Relaxed structures: Fm-3m YB12(110) on F-43m ScPdSb(110)

2 cells of YB12(110) on 3 of ScPdSb(110), with [001] along [1-1-2]; the film is strained by +3.5% and +3.5% in the plane and −0.7% along its normal. The learned potential PET-MAD placed the film on the substrate, for up to three pairs of terminations. DFT then relaxed up to 6 Å on each side of the interface, with the rest of the substrate held and the rest of the film rigid, and the same atoms of each slab alone.

The interface (96 B, 30 Pd, 30 Sb, 30 Sc and 8 Y atoms), relaxed in r2SCAN+rVV10:
194
Lattice="4.4745 6.3279 0 -8.949 6.3279 0 0 0 44.8" pbc="T T F"
Sb -6.704 6.231 6.667
Sb -2.229 6.231 6.667
Sb 2.246 6.231 6.667
Pd 0.005 1.503 6.933
Pd -4.469 7.831 6.933
Pd 0.005 7.831 6.933
Sc -2.232 3.106 6.953
Sc -6.707 9.434 6.953
Sc -2.232 9.434 6.953
Sc -4.471 6.318 9.027
Sc 0.003 6.318 9.027
Sc -4.471 12.646 9.027
Sb -4.473 3.171 9.054
Sb 0.001 3.171 9.054
Pd -2.237 4.744 9.089
Pd 2.237 4.744 9.089
Sb -4.473 9.499 9.054
Pd -2.237 11.072 9.089
Pd 0 1.582 11.294
Sc -2.237 3.164 11.294
Sc 2.237 3.164 11.294
Sb -6.712 6.328 11.294
Sb -2.237 6.328 11.294
Sb 2.237 6.328 11.294
Pd -4.474 7.91 11.294
Pd 0 7.91 11.294
Sc -2.237 9.492 11.294
Sc 0 0 13.532
Sb -4.475 3.164 13.532
Sb 0 3.164 13.532
Pd -6.712 4.746 13.532
Pd -2.237 4.746 13.532
Pd 2.237 4.746 13.532
Sc -4.474 6.328 13.532
Sc 0 6.328 13.532
Sb -4.474 9.492 13.532
Pd 0 1.582 15.769
Sc -2.237 3.164 15.769
Sc 2.237 3.164 15.769
Sb -6.712 6.328 15.769
Sb -2.237 6.328 15.769
Sb 2.237 6.328 15.769
Pd -4.474 7.91 15.769
Pd 0 7.91 15.769
Sc -2.237 9.492 15.769
Sc 0 0 18.006
Sb -4.475 3.164 18.006
Sb 0 3.164 18.006
Pd -6.712 4.746 18.006
Pd -2.237 4.746 18.006
Pd 2.237 4.746 18.006
Sc -4.474 6.328 18.006
Sc 0 6.328 18.006
Sb -4.474 9.492 18.006
Pd 0 1.582 20.244
Sc -2.237 3.164 20.244
Sc 2.237 3.164 20.244
Sb -6.712 6.328 20.244
Sb -2.237 6.328 20.244
Sb 2.237 6.328 20.244
Pd -4.474 7.91 20.244
Pd 0 7.91 20.244
Sc -2.237 9.492 20.244
Sb 0.022 3.191 22.442
Pd -2.243 4.735 22.457
Pd 2.255 4.769 22.495
Sc -4.466 6.313 22.477
Sc 0 6.316 22.509
Sc 4.466 6.331 22.482
Sb -4.481 9.485 22.465
Sb -0.019 9.483 22.461
Pd -2.245 11.074 22.457
Pd 0.032 1.617 24.628
Sc -2.259 3.075 24.605
Sb -6.693 6.348 24.674
Pd -4.481 7.882 24.679
Pd -0.037 7.867 24.652
Sc -2.281 9.49 24.666
Sc -6.659 9.55 24.742
Sb -2.26 6.286 24.785
Sb 2.231 6.324 24.836
Sb -0.235 9.579 26.742
Sb 0.084 3.278 26.813
Pd -2.39 4.504 26.808
Sb -4.395 9.529 26.815
Sc 0.117 0.289 26.984
Pd -6.794 4.984 27.024
Pd 2.38 4.81 27.202
Sc -4.625 6.508 27.214
Sc -1.154 6.451 28.274
B -6.839 6.726 28.746
B 0.923 1.835 28.788
B 0.786 4.893 28.792
B -3.362 5.032 28.797
B -4.014 8.377 28.849
B -2.087 4.006 28.926
B -0.682 8.857 28.851
B -3.459 11.42 28.914
B 3.795 5.57 28.977
B 0.659 7.996 29.136
B -3.495 6.637 29.483
B -2.231 8.465 29.53
B 0.96 3.324 29.649
B 2.287 5.223 29.588
B -8.402 6.646 29.639
B -5.294 7.415 29.603
B -3.636 3.338 29.684
B -0.612 4.346 29.672
B 0.905 6.421 29.659
B -3.544 9.802 29.733
Y -5.767 4.81 30.436
B -5.1 9.077 30.393
Y -1.448 1.753 30.46
B 2.398 3.755 30.56
B -0.638 5.938 30.609
B -2.12 6.991 30.562
B -3.643 3.314 31.392
B -0.647 4.328 31.446
B 2.32 5.368 31.446
B -3.666 6.461 31.367
B -8.296 6.582 31.401
B -5.193 7.444 31.37
B -2.166 8.62 31.376
B 0.873 3.304 31.451
B 0.873 6.483 31.454
B -3.632 9.681 31.455
B -3.638 4.926 32.221
B -6.642 6.976 32.215
B -0.704 9.099 32.222
B -3.653 11.23 32.241
B 0.873 1.798 32.263
B -2.13 3.86 32.251
B 0.82 4.885 32.321
B 3.744 5.881 32.255
B 0.803 8.025 32.259
B -3.705 8.078 32.273
B -0.643 1.182 33.014
B -2.155 2.254 33.065
B -5.136 4.36 33.078
B -6.62 5.408 33.087
Y -1.408 6.467 33.099
Y -5.871 9.615 33.114
B 0.834 1.727 34.025
B -2.143 3.836 34.025
B -3.641 4.891 34.025
B 0.833 4.885 34.008
B 3.81 5.934 34.024
B -6.618 7 34.025
B -3.642 8.049 34.008
B 0.829 8.039 34.026
B -0.664 9.098 34.024
B -3.646 11.203 34.026
B 0.793 3.257 34.849
B 2.354 5.464 34.847
B -3.682 6.421 34.849
B -2.12 8.627 34.847
B -3.637 3.299 34.902
B -0.692 4.313 34.857
B -8.111 6.463 34.902
B 0.863 6.511 34.857
B -5.166 7.477 34.857
B -3.612 9.675 34.857
Y -1.403 1.716 35.6
B 2.324 3.83 35.622
Y -5.877 4.88 35.6
B -0.684 5.957 35.626
B -2.15 6.994 35.622
B -5.159 9.121 35.626
B -3.62 3.29 36.661
B 0.871 3.334 36.665
B -0.64 4.458 36.684
B 2.31 5.365 36.661
B 0.745 6.415 36.684
B -8.095 6.454 36.661
B -3.604 6.498 36.665
B -5.115 7.622 36.684
B -2.165 8.529 36.661
B -3.73 9.579 36.684
B 0.911 1.79 37.507
B -2.122 3.959 37.513
B 0.859 4.87 37.48
B -3.564 4.954 37.507
B 3.777 5.846 37.504
B -6.597 7.123 37.513
B -3.615 8.034 37.48
B 0.724 7.982 37.512
B -0.698 9.01 37.504
B -3.75 11.146 37.512
B -0.62 1.169 37.938
B -2.22 2.301 37.913
B -5.095 4.333 37.938
B -6.695 5.465 37.913
Y -1.434 6.487 38.145
Y -5.909 9.651 38.145

The strained slab of Fm-3m YB12(110) alone (96 B and 8 Y atoms), relaxed in r2SCAN+rVV10:
104
Lattice="4.4745 6.3279 0 -8.949 6.3279 0 0 0 22.4" pbc="T T F"
B -2.418 3.56 6.564
B -6.893 6.724 6.564
B 0.993 8.385 6.564
B -3.482 11.549 6.564
B 1.082 1.749 6.687
B -3.392 4.913 6.687
B 3.867 5.69 6.687
B -0.608 8.854 6.687
B 0.511 5.107 6.807
B -3.963 8.271 6.807
B 0.84 3.348 7.169
B -0.851 4.186 7.231
B 2.279 5.383 7.169
B -3.635 6.512 7.169
B 0.924 6.698 7.23
B -5.325 7.35 7.231
B -2.196 8.547 7.169
B -3.55 9.862 7.23
B -3.921 3.495 7.486
B -8.395 6.659 7.486
B -0.658 5.933 7.882
B -5.133 9.097 7.882
B 2.358 3.8 8.012
B -2.116 6.964 8.012
Y -1.398 1.711 8.157
Y -5.872 4.875 8.157
B -0.687 4.319 9.042
B 0.855 6.499 9.041
B -5.162 7.483 9.042
B -3.619 9.663 9.041
B 0.896 3.363 9.062
B 2.283 5.324 9.062
B -3.579 6.527 9.062
B -2.191 8.488 9.062
B -3.845 3.441 9.181
B -8.32 6.605 9.181
B 0.883 1.845 9.937
B -2.165 3.86 9.908
B 0.747 4.94 9.936
B -3.591 5.009 9.937
B 3.711 5.843 9.937
B -6.639 7.024 9.908
B 0.795 8.045 9.909
B -3.728 8.104 9.936
B -0.764 9.007 9.937
B -3.68 11.209 9.909
B -0.635 1.171 10.66
B -2.159 2.249 10.711
B -5.11 4.335 10.66
B -6.634 5.413 10.711
Y -1.401 6.459 10.745
Y -5.876 9.623 10.745
B 0.821 1.731 11.696
B -2.156 3.84 11.696
B -3.653 4.895 11.696
B 0.82 4.889 11.679
B 3.797 5.938 11.695
B -6.63 7.004 11.696
B 0.816 8.043 11.697
B -3.655 8.053 11.679
B -0.677 9.102 11.695
B -3.659 11.207 11.697
B 0.78 3.261 12.52
B -0.705 4.317 12.528
B 2.342 5.468 12.518
B -3.695 6.425 12.52
B 0.85 6.515 12.527
B -5.179 7.481 12.528
B -2.133 8.632 12.518
B -3.624 9.679 12.527
B -3.65 3.303 12.573
B -8.124 6.467 12.573
Y -1.415 1.72 13.271
B 2.311 3.835 13.293
Y -5.89 4.884 13.271
B -0.697 5.961 13.297
B -2.163 6.999 13.293
B -5.171 9.125 13.297
B -3.633 3.294 14.332
B 0.858 3.338 14.336
B 2.297 5.37 14.332
B -8.107 6.458 14.332
B -3.616 6.503 14.336
B -2.178 8.534 14.332
B -0.653 4.462 14.355
B 0.732 6.419 14.355
B -5.127 7.626 14.355
B -3.743 9.583 14.355
B 0.898 1.794 15.178
B -2.135 3.963 15.184
B 0.847 4.874 15.151
B -3.577 4.958 15.178
B 3.764 5.851 15.175
B -6.61 7.127 15.184
B -3.628 8.038 15.151
B 0.711 7.987 15.183
B -0.71 9.014 15.175
B -3.763 11.151 15.183
B -0.633 1.173 15.609
B -2.233 2.305 15.584
B -5.107 4.337 15.609
B -6.708 5.469 15.584
Y -1.447 6.492 15.816
Y -5.921 9.655 15.816

The interface (96 B, 30 Pd, 30 Sb, 30 Sc and 8 Y atoms), relaxed in r2SCAN+rVV10:
194
Lattice="4.4745 6.3279 0 -8.949 6.3279 0 0 0 44.8" pbc="T T F"
Sb -6.704 6.231 6.835
Sb -2.229 6.231 6.835
Sb 2.246 6.231 6.835
Pd 0.005 1.503 7.101
Sc -2.232 3.106 7.12
Pd -4.469 7.831 7.101
Pd 0.005 7.831 7.101
Sc -6.707 9.434 7.12
Sc -2.232 9.434 7.12
Sb -4.473 3.171 9.221
Sb 0.001 3.171 9.221
Sc -4.471 6.318 9.194
Sc 0.003 6.318 9.194
Sb -4.473 9.499 9.221
Sc -4.471 12.646 9.194
Pd -2.237 4.744 9.257
Pd 2.237 4.744 9.257
Pd -2.237 11.072 9.257
Pd 0 1.582 11.462
Sc -2.237 3.164 11.462
Sc 2.237 3.164 11.462
Sb -6.712 6.328 11.462
Sb -2.237 6.328 11.462
Sb 2.237 6.328 11.462
Pd -4.474 7.91 11.462
Pd 0 7.91 11.462
Sc -2.237 9.492 11.462
Sc 0 0 13.699
Sb -4.475 3.164 13.699
Sb 0 3.164 13.699
Pd -6.712 4.746 13.699
Pd -2.237 4.746 13.699
Pd 2.237 4.746 13.699
Sc -4.474 6.328 13.699
Sc 0 6.328 13.699
Sb -4.474 9.492 13.699
Pd 0 1.582 15.937
Sc -2.237 3.164 15.937
Sc 2.237 3.164 15.937
Sb -6.712 6.328 15.937
Sb -2.237 6.328 15.937
Sb 2.237 6.328 15.937
Pd -4.474 7.91 15.937
Pd 0 7.91 15.937
Sc -2.237 9.492 15.937
Sc 0 0 18.174
Sb -4.475 3.164 18.174
Sb 0 3.164 18.174
Pd -6.712 4.746 18.174
Pd -2.237 4.746 18.174
Pd 2.237 4.746 18.174
Sc -4.474 6.328 18.174
Sc 0 6.328 18.174
Sb -4.474 9.492 18.174
Pd 0 1.582 20.411
Sc -2.237 3.164 20.411
Sc 2.237 3.164 20.411
Sb -6.712 6.328 20.411
Sb -2.237 6.328 20.411
Sb 2.237 6.328 20.411
Pd -4.474 7.91 20.411
Pd 0 7.91 20.411
Sc -2.237 9.492 20.411
Sb -0.006 3.147 22.649
Sb -4.492 3.191 22.609
Pd -2.238 4.74 22.619
Pd 2.239 4.723 22.619
Sc 0.008 6.297 22.605
Sb -4.455 9.49 22.636
Pd -6.72 4.753 22.652
Sc 4.461 6.309 22.656
Sc -4.493 6.351 22.686
Pd -0.009 7.846 24.699
Pd -0.025 1.56 24.846
Sc -2.293 3.145 24.826
Sc -6.688 9.466 24.814
Sb -2.26 6.327 24.853
Sb 2.25 6.293 24.894
Pd -4.455 8.004 24.884
Sb -6.773 6.324 24.971
Sc -2.163 9.547 24.985
Pd -4.595 5.18 25.869
Sb -0.059 3.227 26.879
Sb -4.407 10.036 26.891
Sc -0.076 6.33 26.998
Pd 2.102 4.702 27.087
Sb 0.257 9.212 27.108
Pd -2.114 4.776 27.227
Sc -3.945 7.237 27.535
Sc -7.391 7.496 28.018
Y 2.674 7.508 28.664
Y -1.853 10.719 28.67
B 1.976 3.405 28.857
B -2.421 6.37 28.917
B -5.494 8.606 28.936
B -0.992 5.45 29.095
B -4.111 12.305 29.32
B 0.323 2.765 29.397
B -1.185 3.736 29.424
B 1.963 5.048 29.42
B 0.549 6.106 29.406
B -5.554 6.881 29.386
B -2.536 8.099 29.422
B -3.916 9.23 29.369
B 0.275 9.228 29.438
B -4.065 5.923 29.506
B 0.341 1.198 30.247
B -2.654 3.207 30.222
B 0.28 4.52 30.185
B -7.098 6.411 30.228
B 0.507 7.665 30.247
B -3.976 10.804 30.229
B -4.098 4.426 30.319
B 3.409 5.533 30.267
B -4.222 7.676 30.252
B -1.133 8.631 30.29
B -1.121 10.216 31.247
B -2.556 11.246 31.242
Y -1.897 6.053 31.334
B 3.363 7.073 31.251
B 1.906 8.087 31.279
Y -6.354 9.183 31.278
B -2.604 3.403 32.039
B 0.328 4.444 31.951
B -4.16 7.648 31.992
B -4.117 10.737 32.031
B 0.408 1.316 32.053
B -4.095 4.467 32.086
B 3.328 5.461 32.056
B -7.072 6.561 32.056
B 0.36 7.576 32.059
B -1.151 8.611 32.075
B 0.372 2.859 32.867
B -1.153 3.914 32.85
B 1.857 4.946 32.854
B -4.114 6.026 32.879
B 0.358 6.034 32.85
B -5.633 7.069 32.859
B -2.622 8.123 32.881
B -4.114 9.224 32.866
B -4.127 12.36 32.942
B 0.341 9.199 32.95
B 1.871 3.371 33.783
B -1.121 5.489 33.785
B -2.604 6.535 33.783
Y 2.612 7.594 33.784
B -5.596 8.653 33.785
Y -1.863 10.758 33.784
B -1.173 3.85 34.644
B 0.406 6.084 34.644
B -5.647 7.014 34.644
B -4.068 9.248 34.644
B 0.38 2.859 34.67
B 1.859 4.95 34.668
B -4.095 6.023 34.67
B -2.615 8.114 34.668
B 0.325 9.212 34.67
B -4.149 12.376 34.67
B 0.242 4.526 35.439
B -4.233 7.69 35.439
B 0.45 1.329 35.514
B -2.596 3.349 35.521
B -4.025 4.493 35.514
B 3.324 5.393 35.512
B -7.071 6.513 35.521
B 0.404 7.593 35.521
B -1.15 8.557 35.512
B -4.07 10.757 35.521
Y -1.851 6.005 36.33
Y -6.326 9.169 36.33
B 1.95 8.063 36.384
B -2.525 11.227 36.384
B 3.418 7.022 36.51
B -1.056 10.186 36.51
B 0.088 4.633 37.191
B -4.387 7.797 37.191
B 0.474 1.472 37.332
B -4.001 4.636 37.332
B 3.199 5.325 37.328
B -1.276 8.489 37.328
B -2.684 3.153 37.426
B -7.158 6.317 37.426
B 0.561 7.742 37.428
B -3.914 10.906 37.428
B -1.094 3.552 37.839
B 0.718 6.11 37.839
B -5.569 6.716 37.839
B -3.756 9.274 37.839
B 0.009 9.437 37.82
B -4.466 12.601 37.82
B 0.568 3.167 37.969
B 1.633 4.671 37.969
B -3.907 6.331 37.969
B -2.842 7.835 37.969

The strained slab of Fm-3m YB12(110) alone (96 B and 8 Y atoms), relaxed in r2SCAN+rVV10:
104
Lattice="4.4745 6.3279 0 -8.949 6.3279 0 0 0 22.4" pbc="T T F"
B 0.962 3.744 6.629
B -3.512 6.909 6.63
Y 2.611 7.599 6.554
Y -1.864 10.763 6.554
B -0.215 5.115 6.66
B -4.691 8.278 6.66
B -0.949 3.715 7.239
B 1.661 5.143 7.234
B -5.423 6.878 7.238
B -2.813 8.308 7.234
B 0.33 9.203 7.184
B -4.145 12.367 7.184
B 0.328 2.535 7.393
B -4.146 5.698 7.393
B 0.407 6.365 7.351
B -4.068 9.529 7.351
B -2.627 3.254 7.987
B 3.316 5.59 8.007
B -7.102 6.418 7.988
B -1.158 8.755 8.007
B 0.41 1.151 8.227
B -4.065 4.315 8.227
B 0.363 4.386 8.231
B -4.112 7.552 8.231
B 0.338 7.743 8.187
B -4.137 10.907 8.187
Y -1.872 6.018 8.852
Y -6.347 9.182 8.852
B 3.301 7.059 9.068
B 1.896 8.131 9.075
B -1.173 10.224 9.068
B -2.579 11.295 9.076
B -2.625 3.454 9.835
B 3.323 5.415 9.849
B -7.1 6.618 9.835
B -1.152 8.579 9.849
B 0.357 4.424 9.89
B -4.118 7.589 9.89
B 0.394 7.584 9.948
B -4.08 10.748 9.948
B 0.313 1.28 9.97
B -4.161 4.445 9.969
B 0.321 2.828 10.746
B -1.185 3.926 10.69
B 1.884 4.93 10.712
B -4.153 5.992 10.746
B 0.379 6.035 10.717
B -5.659 7.09 10.69
B -2.591 8.094 10.712
B -4.095 9.199 10.717
B 0.342 9.179 10.802
B -4.132 12.343 10.802
B 1.864 3.356 11.621
B -1.127 5.474 11.623
B -2.61 6.52 11.621
Y 2.605 7.579 11.621
B -5.602 8.638 11.623
Y -1.869 10.743 11.621
B 0.373 2.844 12.508
B -1.179 3.835 12.482
B 1.853 4.935 12.506
B -4.101 6.008 12.508
B 0.4 6.069 12.482
B -5.654 6.999 12.482
B -2.621 8.099 12.506
B -4.075 9.233 12.482
B 0.319 9.197 12.507
B -4.156 12.361 12.507
B 0.236 4.511 13.277
B 3.318 5.378 13.349
B -4.239 7.675 13.277
B -1.157 8.542 13.349
B 0.443 1.314 13.351
B -2.603 3.335 13.358
B -4.031 4.478 13.351
B -7.077 6.499 13.358
B 0.398 7.579 13.358
B -4.077 10.742 13.358
Y -1.858 5.991 14.168
B 1.943 8.049 14.222
Y -6.332 9.155 14.168
B -2.531 11.213 14.222
B 3.412 7.007 14.347
B -1.063 10.171 14.347
B 0.082 4.618 15.029
B -4.393 7.782 15.029
B 0.467 1.457 15.169
B -4.007 4.621 15.169
B 3.192 5.31 15.165
B -1.282 8.474 15.165
B -2.69 3.138 15.264
B -7.165 6.302 15.264
B 0.554 7.727 15.266
B -3.92 10.891 15.266
B -1.1 3.537 15.676
B 0.712 6.095 15.677
B -5.575 6.701 15.676
B -3.763 9.259 15.677
B 0.002 9.422 15.657
B -4.472 12.586 15.657
B 0.561 3.152 15.806
B 1.626 4.656 15.806
B -3.913 6.316 15.806
B -2.848 7.82 15.806

The interface (96 B, 30 Pd, 30 Sb, 30 Sc and 8 Y atoms), relaxed in r2SCAN+rVV10:
194
Lattice="4.4745 6.3279 0 -8.949 6.3279 0 0 0 46.08" pbc="T T F"
Sb -6.704 6.231 6.872
Sb -2.229 6.231 6.872
Sb 2.246 6.231 6.872
Pd 0.005 1.503 7.137
Pd -4.469 7.831 7.137
Pd 0.005 7.831 7.137
Sc -2.232 3.106 7.157
Sc -6.707 9.434 7.157
Sc -2.232 9.434 7.157
Sc -4.471 6.318 9.231
Sc 0.003 6.318 9.231
Sc -4.471 12.646 9.231
Sb -4.473 3.171 9.258
Sb 0.001 3.171 9.258
Pd -2.237 4.744 9.293
Pd 2.237 4.744 9.293
Sb -4.473 9.499 9.258
Pd -2.237 11.072 9.293
Pd 0 1.582 11.499
Sc -2.237 3.164 11.499
Sc 2.237 3.164 11.499
Sb -6.712 6.328 11.499
Sb -2.237 6.328 11.499
Sb 2.237 6.328 11.499
Pd -4.474 7.91 11.499
Pd 0 7.91 11.499
Sc -2.237 9.492 11.499
Sc 0 0 13.736
Sb -4.475 3.164 13.736
Sb 0 3.164 13.736
Pd -6.712 4.746 13.736
Pd -2.237 4.746 13.736
Pd 2.237 4.746 13.736
Sc -4.474 6.328 13.736
Sc 0 6.328 13.736
Sb -4.474 9.492 13.736
Pd 0 1.582 15.973
Sc -2.237 3.164 15.973
Sc 2.237 3.164 15.973
Sb -6.712 6.328 15.973
Sb -2.237 6.328 15.973
Sb 2.237 6.328 15.973
Pd -4.474 7.91 15.973
Pd 0 7.91 15.973
Sc -2.237 9.492 15.973
Sc 0 0 18.211
Sb -4.475 3.164 18.211
Sb 0 3.164 18.211
Pd -6.712 4.746 18.211
Pd -2.237 4.746 18.211
Pd 2.237 4.746 18.211
Sc -4.474 6.328 18.211
Sc 0 6.328 18.211
Sb -4.474 9.492 18.211
Pd 0 1.582 20.448
Sc -2.237 3.164 20.448
Sc 2.237 3.164 20.448
Sb -6.712 6.328 20.448
Sb -2.237 6.328 20.448
Sb 2.237 6.328 20.448
Pd -4.474 7.91 20.448
Pd 0 7.91 20.448
Sc -2.237 9.492 20.448
Sb -4.447 3.176 22.64
Sc -0.003 6.277 22.631
Pd -2.243 11.06 22.603
Sc 0.008 0.028 22.692
Sb 0.012 3.182 22.692
Pd 2.259 4.736 22.692
Pd -2.238 4.758 22.732
Sc -4.461 6.35 22.731
Sb -4.502 9.478 22.701
Pd 0.018 7.806 24.731
Sc -2.251 9.364 24.687
Sb -6.7 6.397 24.779
Pd 0.039 1.694 24.937
Sb 2.286 6.335 24.909
Sc -2.158 3.186 25
Pd -4.482 7.906 25.029
Sc 2.271 3.223 25.076
Sb -2.3 6.273 25.098
Pd -2.155 10.964 26.675
Sb -0.007 9.396 26.854
Sc -8.825 6.385 27.062
Sc 0.044 6.368 27.072
Pd 2.219 4.952 27.329
Sb -4.514 9.495 27.344
Sb 0.072 3.235 27.382
Pd -2.28 4.709 27.433
Sc -4.75 6.206 27.943
B 2.561 7.072 28.326
B 1.213 8.125 28.452
B -7.264 5.304 28.666
B -1.674 10.376 28.695
B -0.362 1.365 29.003
B -3.215 3.394 29.096
B 1.269 6.584 29.239
B -7.883 6.74 29.227
B -3.196 10.007 29.306
B -4.722 4.262 29.555
B -1.831 4.002 29.948
B -0.397 2.919 29.965
Y -1.175 8.141 30.037
Y 3.296 4.954 30.051
B -6.378 6.947 30.111
B -4.912 5.902 30.281
B -3.633 3.377 30.818
B -3.351 6.551 30.849
B -0.442 1.241 30.875
B 1.066 3.324 30.86
B -1.915 5.506 30.872
B 1.084 6.427 30.894
B -6.446 8.62 30.857
B -3.469 9.7 30.92
B -7.96 6.502 31.015
B -5.022 4.394 31.19
B 1.035 4.868 31.734
B -3.424 8.099 31.689
B 0.95 8.094 31.684
B -4.97 9.128 31.727
B 1.011 1.755 31.834
B -3.446 4.952 31.81
B -0.465 5.996 31.753
B 2.529 7.128 31.757
B -3.501 11.286 31.802
B -2.012 10.23 31.891
Y -1.169 3.389 32.563
B 2.498 5.483 32.586
Y -5.723 6.543 32.636
B -0.493 7.592 32.641
B -4.98 10.736 32.624
B -1.979 8.621 32.664
B 0.998 1.774 33.522
B -3.436 4.934 33.521
B 0.993 4.94 33.511
B -0.493 6.016 33.547
B -3.507 8.086 33.5
B 1.027 8.121 33.507
B -4.979 9.168 33.541
B 2.517 7.035 33.565
B -1.977 10.175 33.628
B -3.46 11.262 33.557
B 1.008 3.382 34.345
B -3.467 6.546 34.345
B -0.51 1.203 34.427
B -3.491 3.319 34.406
B -4.985 4.367 34.427
B -1.965 5.514 34.399
B -7.966 6.483 34.406
B 1.016 6.53 34.43
B -6.439 8.678 34.399
B -3.458 9.694 34.43
B -0.502 2.842 35.183
B -1.966 3.875 35.191
Y 3.247 4.94 35.232
B -4.976 6.006 35.183
B -6.44 7.039 35.191
Y -1.228 8.104 35.232
B 0.995 3.308 36.107
B -3.48 6.472 36.107
B -0.48 1.371 36.247
B -3.432 3.418 36.218
B -4.955 4.535 36.247
B -1.974 5.378 36.178
B 1.022 6.492 36.173
B -7.906 6.582 36.218
B -6.448 8.542 36.178
B -3.453 9.656 36.173
B 0.964 4.845 36.89
B -3.511 8.009 36.89
B -0.477 5.852 37.012
B 1.053 8.184 37.029
B -4.952 9.016 37.012
B -3.422 11.348 37.029
B 1.018 1.795 37.107
B -3.456 4.959 37.107
B 2.497 7.211 37.057
B -1.978 10.375 37.057
B 2.393 5.573 37.577
B -2.081 8.737 37.577
B -0.49 7.622 37.65
B -4.964 10.786 37.65
Y -1.22 3.464 37.895
Y -5.695 6.628 37.895
B 0.823 5.217 38.629
B -3.652 8.381 38.629
B 1.2 2.152 38.756
B -3.274 5.316 38.756
B -0.39 6.328 38.821
B -4.864 9.492 38.821
B 1.072 3.686 39.155
B -1.924 6.056 39.242
B -3.402 6.85 39.155
B -6.399 9.22 39.242

The strained slab of Fm-3m YB12(110) alone (96 B and 8 Y atoms), relaxed in r2SCAN+rVV10:
104
Lattice="4.4745 6.3279 0 -8.949 6.3279 0 0 0 24" pbc="T T F"
B -1.921 10.73 6.707
B 2.731 7.484 6.911
B 1.374 8.511 6.916
B -4.818 4.806 7.158
B -6.078 6 7.151
B -0.156 1.288 7.308
B -3.496 3.727 7.311
B -7.567 6.938 7.276
B 1.294 6.96 7.38
B -3.171 10.184 7.435
Y -1.064 8.29 8.14
Y 3.233 5.166 8.174
B -4.792 6.172 8.255
B -6.303 7.225 8.291
B -0.347 2.877 8.392
B -2.001 4.061 8.414
B 1.144 3.518 8.976
B -1.898 5.686 8.979
B 1.048 6.64 9.011
B -3.333 6.697 9.001
B -6.388 8.778 9.041
B -3.495 9.844 8.996
B -0.511 1.284 9.134
B -3.478 3.378 9.124
B -4.887 4.432 9.062
B -7.968 6.641 9.061
B 1.09 5.061 9.844
B -3.355 8.242 9.828
B 0.944 1.944 9.935
B -3.309 4.976 9.908
B -0.441 6.143 9.866
B 1.018 8.181 9.937
B -4.942 9.271 9.904
B -1.921 10.317 9.878
B -3.435 11.424 9.878
B 2.515 7.137 9.954
Y -1.178 3.466 10.774
B 2.547 5.569 10.804
Y -5.638 6.661 10.788
B -0.461 7.701 10.805
B -1.911 8.75 10.784
B -4.928 10.875 10.772
B -3.389 5.03 11.641
B 1.021 5.048 11.644
B -3.441 8.224 11.634
B 1.009 1.914 11.65
B -0.458 6.114 11.678
B 2.54 7.149 11.728
B 1.046 8.219 11.707
B -4.925 9.293 11.685
B -1.928 10.336 11.697
B -3.423 11.401 11.673
B -3.453 3.44 12.542
B 1.046 3.502 12.481
B -1.927 5.635 12.535
B -7.928 6.604 12.542
B -3.429 6.666 12.481
B -6.401 8.799 12.535
B -0.473 1.324 12.563
B -4.947 4.488 12.563
B 1.054 6.651 12.566
B -3.42 9.814 12.566
B -0.464 2.962 13.319
B -1.928 3.996 13.326
B -4.939 6.127 13.319
B -6.402 7.16 13.326
Y 3.285 5.061 13.368
Y -1.19 8.225 13.368
B 1.033 3.429 14.242
B -3.442 6.593 14.242
B -1.936 5.499 14.314
B 1.06 6.613 14.308
B -6.41 8.663 14.314
B -3.415 9.777 14.308
B -0.443 1.491 14.383
B -3.394 3.539 14.354
B -4.917 4.655 14.383
B -7.868 6.703 14.354
B 1.002 4.966 15.026
B -3.473 8.13 15.026
B -0.44 5.973 15.148
B -4.914 9.136 15.148
B 1.056 1.916 15.243
B -3.419 5.08 15.243
B 2.534 7.332 15.193
B 1.091 8.305 15.165
B -1.94 10.496 15.193
B -3.384 11.469 15.165
B 2.431 5.694 15.713
B -2.043 8.858 15.713
B -0.452 7.743 15.786
B -4.926 10.907 15.786
Y -1.183 3.584 16.031
Y -5.657 6.748 16.031
B 0.861 5.337 16.765
B -3.614 8.501 16.765
B 1.238 2.273 16.892
B -3.236 5.437 16.892
B -0.352 6.449 16.957
B -4.827 9.613 16.957
B 1.11 3.807 17.291
B -3.364 6.97 17.291
B -1.886 6.177 17.378
B -6.361 9.341 17.378
